Relaxed structures from a DFT study of the reaction H2* → 2 H* on Rh(111) precovered with 2.5 (Cp) per nm²

They can include metastable forms and reference structures, such as a clean host or a free molecule. Learned potentials proposed many of the starting structures, and made any amorphous part.

A slab (C20H20Rh100), relaxed in rev-vdW-DF2 with the first 50 atoms held:
140
Lattice="13.4753 0 0 -6.7377 11.67 0 0 0 22.5" pbc="T T F"
Rh 0 1.556 6
Rh 2.695 1.556 6
Rh 5.39 1.556 6
Rh 8.085 1.556 6
Rh 10.78 1.556 6
Rh -1.347 3.89 6
Rh 1.348 3.89 6
Rh 4.043 3.89 6
Rh 6.738 3.89 6
Rh 9.433 3.89 6
Rh -2.695 6.224 6
Rh 0 6.224 6
Rh 2.695 6.224 6
Rh 5.39 6.224 6
Rh 8.085 6.224 6
Rh -4.043 8.558 6
Rh -1.347 8.558 6
Rh 1.348 8.558 6
Rh 4.043 8.558 6
Rh 6.738 8.558 6
Rh -5.39 10.892 6
Rh -2.695 10.892 6
Rh 0 10.892 6
Rh 2.695 10.892 6
Rh 5.39 10.892 6
Rh 1.348 0.778 8.2
Rh 4.043 0.778 8.2
Rh 6.738 0.778 8.2
Rh 9.433 0.778 8.2
Rh 12.128 0.778 8.2
Rh 0 3.112 8.2
Rh 2.695 3.112 8.2
Rh 5.39 3.112 8.2
Rh 8.085 3.112 8.2
Rh 10.78 3.112 8.2
Rh -1.347 5.446 8.2
Rh 1.348 5.446 8.2
Rh 4.043 5.446 8.2
Rh 6.738 5.446 8.2
Rh 9.433 5.446 8.2
Rh -2.695 7.78 8.2
Rh 0 7.78 8.2
Rh 2.695 7.78 8.2
Rh 5.39 7.78 8.2
Rh 8.085 7.78 8.2
Rh -4.043 10.114 8.2
Rh -1.347 10.114 8.2
Rh 1.348 10.114 8.2
Rh 4.043 10.114 8.2
Rh 6.738 10.114 8.2
Rh -6.738 11.668 10.339
Rh 2.693 0.013 10.37
Rh 5.392 0.014 10.373
Rh 8.084 0.011 10.358
Rh 10.777 0.006 10.369
Rh 1.36 2.335 10.371
Rh 4.046 2.334 10.374
Rh 6.74 2.331 10.39
Rh 9.432 2.334 10.374
Rh 12.117 2.332 10.368
Rh -0.004 4.674 10.384
Rh 2.7 4.67 10.378
Rh 5.391 4.66 10.366
Rh 8.092 4.669 10.412
Rh 10.763 4.662 10.368
Rh -1.343 6.988 10.37
Rh 1.344 7.002 10.371
Rh 4.037 6.992 10.361
Rh 6.743 7 10.381
Rh 9.423 7 10.376
Rh -2.696 9.337 10.37
Rh 0.008 9.335 10.37
Rh 2.682 9.337 10.376
Rh 5.396 9.321 10.373
Rh 8.085 9.327 10.37
Rh -0.002 1.533 12.507
Rh -1.341 3.893 12.504
Rh 1.317 3.872 12.497
Rh 6.731 3.899 12.497
Rh -2.689 6.22 12.503
Rh 5.359 6.216 12.512
Rh -1.376 8.571 12.5
Rh 4.048 8.576 12.497
Rh -5.408 10.913 12.508
Rh -2.699 10.866 12.5
Rh 0.006 10.896 12.51
Rh 2.692 10.876 12.505
Rh 5.395 10.894 12.505
Rh 8.089 1.534 12.605
Rh 4.04 3.898 12.601
Rh 2.699 6.232 12.596
Rh -4.037 8.569 12.596
Rh 2.668 1.546 12.701
Rh 5.392 1.543 12.698
Rh 10.804 1.524 12.682
Rh 9.438 3.882 12.713
Rh -0.016 6.214 12.705
Rh 8.074 6.222 12.71
Rh 1.343 8.581 12.699
Rh 6.711 8.585 12.697
C 8.634 1.79 14.642
C 4.016 3.313 14.636
C 2.205 6.534 14.635
C -4.562 8.305 14.636
C 3.281 1.053 14.726
C 4.759 1.055 14.725
C 9.984 1.189 14.685
C 10.969 2.235 14.717
C 2.836 2.421 14.696
C 5.195 2.425 14.693
C 8.845 3.256 14.708
C 10.258 3.527 14.724
C 0.847 5.946 14.697
C 7.303 6.559 14.726
C 8.712 6.842 14.704
C -0.125 7.007 14.727
C 6.582 7.849 14.725
C 2.013 8 14.695
C 0.606 8.291 14.725
C 7.561 8.9 14.692
H 10.16 0.172 15.041
H 2.7 0.222 15.13
H 5.342 0.226 15.13
H 11.983 2.122 15.103
H 1.868 2.752 15.076
H 6.152 2.769 15.083
H 8.099 3.931 15.128
H 10.716 4.428 15.135
H 0.663 4.941 15.082
H 6.853 5.657 15.143
H 9.477 6.173 15.101
H -1.132 6.914 15.139
H 5.576 7.954 15.134
H 2.785 8.674 15.07
H 0.171 9.209 15.124
H 7.379 9.915 15.053
H 7.828 1.321 15.217
H 4.024 4.244 15.213
H 3.02 6.08 15.209
H -3.737 8.771 15.186
